Relaxed structures: P63/mmc GaSe(0001) on P41212 TeO2(101)

7 cells of GaSe(0001) on 2 of TeO2(101), with [1-540] along [010]; the film is strained by +4.3% and −3.9% in the plane and +0.0% along its normal. The learned potential PET-MAD placed the film on the substrate, for up to three pairs of terminations. DFT then relaxed up to 6 Å on each side of the interface, with the rest of the substrate held and the rest of the film rigid, and the same atoms of each slab alone.

The interface (42 Ga, 80 O, 42 Se and 40 Te atoms), relaxed in r2SCAN+rVV10:
204
Lattice="-9.5518 0 0 -4.7759 -8.9761 0 0 0 56" pbc="T T F"
O -10.459 -8.744 6.662
O -5.684 -8.744 6.662
Te -9.595 -1.51 6.763
Te -4.819 -1.51 6.763
O -8.831 -3.563 6.905
O -4.055 -3.563 6.905
O -10.3 -6.005 7.163
O -5.524 -6.005 7.163
Te -11.651 -7.28 7.492
Te -6.876 -7.28 7.492
O -6.179 -2.268 7.842
O -1.404 -2.268 7.842
O -8.517 -0.826 8.251
O -3.741 -0.826 8.251
Te -9.382 -4.583 8.387
Te -4.606 -4.583 8.387
O -7.988 -5.852 8.643
O -3.212 -5.852 8.643
O -11.215 -7.925 9.23
O -6.44 -7.925 9.23
O -7.931 -3.403 9.534
O -3.155 -3.403 9.534
Te -7.28 -1.658 9.525
Te -2.504 -1.658 9.525
Te -9.642 -7.581 10.674
Te -4.866 -7.581 10.674
O -8.893 -1.232 10.835
O -4.117 -1.232 10.835
O -10.198 -5.793 10.886
O -5.422 -5.793 10.886
O -10.7 -3.18 11.393
O -5.924 -3.18 11.393
Te -11.831 -4.686 11.695
Te -7.055 -4.686 11.695
O -10.784 -8.469 11.898
O -6.008 -8.469 11.898
O -13.172 -7.116 12.318
O -8.396 -7.116 12.318
Te -9.443 -1.923 12.521
Te -4.667 -1.923 12.521
O -8.319 -3.409 12.808
O -3.543 -3.409 12.808
O -7.82 -0.836 13.332
O -3.045 -0.836 13.332
O -11.283 -5.283 13.397
O -6.507 -5.283 13.397
Te -12.049 -8.02 13.532
Te -7.273 -8.02 13.532
Te -9.661 -5.024 14.728
Te -4.885 -5.024 14.728
O -13.671 -7.761 14.863
O -8.895 -7.761 14.863
O -10.208 -3.232 14.928
O -5.432 -3.232 14.928
O -5.931 -0.659 15.452
O -1.155 -0.659 15.452
Te -7.055 -2.145 15.739
Te -2.279 -2.145 15.739
O -10.784 -5.927 15.942
O -6.008 -5.927 15.942
O -8.396 -4.575 16.362
O -3.62 -4.575 16.362
Te -9.443 -8.358 16.565
Te -4.667 -8.358 16.565
O -8.319 -0.868 16.852
O -3.543 -0.868 16.852
O -12.596 -7.271 17.375
O -7.82 -7.271 17.375
O -6.507 -2.742 17.441
O -1.731 -2.742 17.441
Te -12.049 -5.479 17.576
Te -7.273 -5.479 17.576
Te -9.661 -2.483 18.772
Te -4.885 -2.483 18.772
O -8.895 -5.22 18.907
O -4.119 -5.22 18.907
O -5.432 -0.691 18.972
O -0.656 -0.691 18.972
O -10.707 -7.094 19.495
O -5.931 -7.094 19.495
Te -11.831 -8.58 19.783
Te -7.055 -8.58 19.783
O -10.784 -3.386 19.986
O -6.008 -3.386 19.986
O -8.396 -2.034 20.405
O -3.62 -2.034 20.405
Te -9.443 -5.808 20.628
Te -4.665 -5.81 20.629
O -13.092 -7.319 20.922
O -8.318 -7.315 20.922
O -7.814 -4.707 21.431
O -3.036 -4.708 21.431
O -6.503 -0.288 21.464
O -1.732 -0.286 21.467
Te -7.254 -2.921 21.616
Te -2.48 -2.921 21.618
Te -9.666 -8.836 22.753
Te -4.887 -8.838 22.761
O -10.333 -7.104 22.775
O -5.548 -7.103 22.763
O -8.83 -2.592 23.067
O -4.058 -2.588 23.053
O -10.385 -4.652 23.678
O -5.616 -4.651 23.667
Te -11.775 -5.91 23.933
Te -6.994 -5.918 23.916
O -6.09 -0.704 24.035
O -1.317 -0.691 24.056
O -13.323 -8.255 24.424
O -8.566 -8.251 24.44
Te -9.255 -3.226 24.8
Te -4.483 -3.21 24.792
O -7.917 -4.511 25.146
O -3.143 -4.491 25.14
O -11.23 -6.915 25.418
O -6.433 -6.934 25.386
Te -7.193 -0.031 25.497
Te -2.432 -0.023 25.502
O -8.049 -1.766 25.593
O -3.276 -1.771 25.585
Se -10.617 -5.703 28.531
Se -4.485 -4.426 28.544
Se -13.371 -8.274 28.599
Se -7.231 -6.986 28.602
Se -7.891 -3.163 28.579
Se -1.735 -1.874 28.599
Se -5.148 -0.583 28.583
Ga -11.248 -7.799 29.709
Ga -5.134 -6.513 29.725
Ga -8.557 -5.251 29.739
Ga -2.39 -4.001 29.712
Ga -5.798 -2.711 29.723
Ga -9.196 -1.434 29.742
Ga -3.054 -0.127 29.746
Ga -11.257 -7.818 32.151
Ga -5.116 -6.536 32.16
Ga -8.533 -5.256 32.163
Ga -2.39 -3.978 32.151
Ga -5.798 -2.692 32.158
Ga -9.207 -1.409 32.167
Ga -3.069 -0.13 32.17
Se -13.351 -8.275 33.313
Se -7.21 -6.992 33.313
Se -10.621 -5.71 33.313
Se -4.481 -4.428 33.313
Se -7.893 -3.146 33.313
Se -1.752 -1.863 33.313
Se -5.163 -0.581 33.313
Se -11.235 -7.809 36.581
Se -5.094 -6.527 36.581
Se -8.506 -5.245 36.581
Se -2.365 -3.962 36.581
Se -5.777 -2.68 36.581
Se -9.188 -1.398 36.581
Se -3.048 -0.115 36.581
Ga -13.328 -8.262 37.736
Ga -7.188 -6.98 37.736
Ga -10.599 -5.698 37.736
Ga -4.459 -4.415 37.736
Ga -7.87 -3.133 37.736
Ga -1.73 -1.851 37.736
Ga -5.141 -0.569 37.736
Ga -13.333 -8.262 40.17
Ga -7.192 -6.98 40.17
Ga -10.604 -5.698 40.17
Ga -4.463 -4.415 40.17
Ga -7.875 -3.133 40.17
Ga -1.734 -1.851 40.17
Ga -5.146 -0.568 40.17
Se -11.241 -7.809 41.326
Se -5.1 -6.527 41.326
Se -8.512 -5.245 41.326
Se -2.371 -3.962 41.326
Se -5.783 -2.68 41.326
Se -9.194 -1.398 41.326
Se -3.054 -0.115 41.326
Se -13.349 -8.279 44.595
Se -7.209 -6.997 44.595
Se -10.62 -5.714 44.595
Se -4.479 -4.432 44.595
Se -7.891 -3.15 44.595
Se -1.75 -1.867 44.595
Se -5.162 -0.585 44.595
Ga -11.257 -7.826 45.749
Ga -5.116 -6.543 45.749
Ga -8.527 -5.261 45.749
Ga -2.387 -3.979 45.749
Ga -5.798 -2.696 45.749
Ga -9.21 -1.414 45.749
Ga -3.069 -0.132 45.749
Ga -11.253 -7.826 48.188
Ga -5.113 -6.543 48.188
Ga -8.524 -5.261 48.188
Ga -2.384 -3.979 48.188
Ga -5.795 -2.696 48.188
Ga -9.206 -1.414 48.188
Ga -3.066 -0.132 48.188
Se -13.346 -8.277 49.344
Se -7.205 -6.995 49.344
Se -10.616 -5.713 49.344
Se -4.476 -4.43 49.344
Se -7.887 -3.148 49.344
Se -1.747 -1.866 49.344
Se -5.158 -0.583 49.344

The strained slab of P63/mmc GaSe(0001) alone (42 Ga and 42 Se atoms), relaxed in r2SCAN+rVV10:
84
Lattice="-9.5518 0 0 -4.7759 -8.9761 0 0 0 34.56" pbc="T T F"
Se -13.347 -8.276 6.89
Se -7.207 -6.994 6.89
Se -10.618 -5.711 6.891
Se -4.479 -4.429 6.891
Se -7.89 -3.147 6.891
Se -1.75 -1.864 6.891
Se -5.16 -0.583 6.89
Ga -11.256 -7.824 8.047
Ga -5.117 -6.541 8.047
Ga -8.528 -5.26 8.047
Ga -2.388 -3.976 8.047
Ga -5.799 -2.695 8.046
Ga -9.21 -1.412 8.047
Ga -3.071 -0.13 8.047
Ga -11.257 -7.818 10.486
Ga -5.116 -6.536 10.486
Ga -8.528 -5.254 10.486
Ga -2.387 -3.97 10.486
Ga -5.798 -2.689 10.486
Ga -9.21 -1.406 10.486
Ga -3.07 -0.125 10.486
Se -13.35 -8.272 11.639
Se -7.21 -6.99 11.639
Se -10.621 -5.708 11.639
Se -4.48 -4.425 11.639
Se -7.892 -3.143 11.639
Se -1.751 -1.861 11.639
Se -5.163 -0.579 11.639
Se -11.234 -7.807 14.907
Se -5.094 -6.524 14.907
Se -8.505 -5.242 14.907
Se -2.365 -3.96 14.907
Se -5.776 -2.678 14.907
Se -9.187 -1.395 14.907
Se -3.047 -0.113 14.907
Ga -13.328 -8.26 16.062
Ga -7.187 -6.978 16.062
Ga -10.599 -5.695 16.062
Ga -4.458 -4.413 16.062
Ga -7.87 -3.131 16.062
Ga -1.729 -1.848 16.062
Ga -5.141 -0.566 16.062
Ga -13.332 -8.26 18.496
Ga -7.192 -6.978 18.496
Ga -10.603 -5.695 18.496
Ga -4.463 -4.413 18.496
Ga -7.874 -3.131 18.496
Ga -1.734 -1.848 18.496
Ga -5.145 -0.566 18.496
Se -11.24 -7.807 19.652
Se -5.1 -6.524 19.652
Se -8.511 -5.242 19.652
Se -2.371 -3.96 19.652
Se -5.782 -2.678 19.652
Se -9.193 -1.395 19.652
Se -3.053 -0.113 19.652
Se -13.348 -8.277 22.921
Se -7.208 -6.994 22.921
Se -10.619 -5.712 22.921
Se -4.479 -4.43 22.921
Se -7.89 -3.147 22.921
Se -1.75 -1.865 22.921
Se -5.161 -0.583 22.921
Ga -11.256 -7.823 24.075
Ga -5.115 -6.541 24.075
Ga -8.527 -5.258 24.075
Ga -2.386 -3.976 24.075
Ga -5.798 -2.694 24.075
Ga -9.209 -1.412 24.075
Ga -3.069 -0.129 24.075
Ga -11.252 -7.823 26.514
Ga -5.112 -6.541 26.514
Ga -8.523 -5.259 26.514
Ga -2.383 -3.976 26.514
Ga -5.794 -2.694 26.514
Ga -9.206 -1.412 26.514
Ga -3.065 -0.129 26.514
Se -13.345 -8.275 27.67
Se -7.204 -6.992 27.67
Se -10.616 -5.71 27.67
Se -4.475 -4.428 27.67
Se -7.887 -3.146 27.67
Se -1.746 -1.863 27.67
Se -5.157 -0.581 27.67
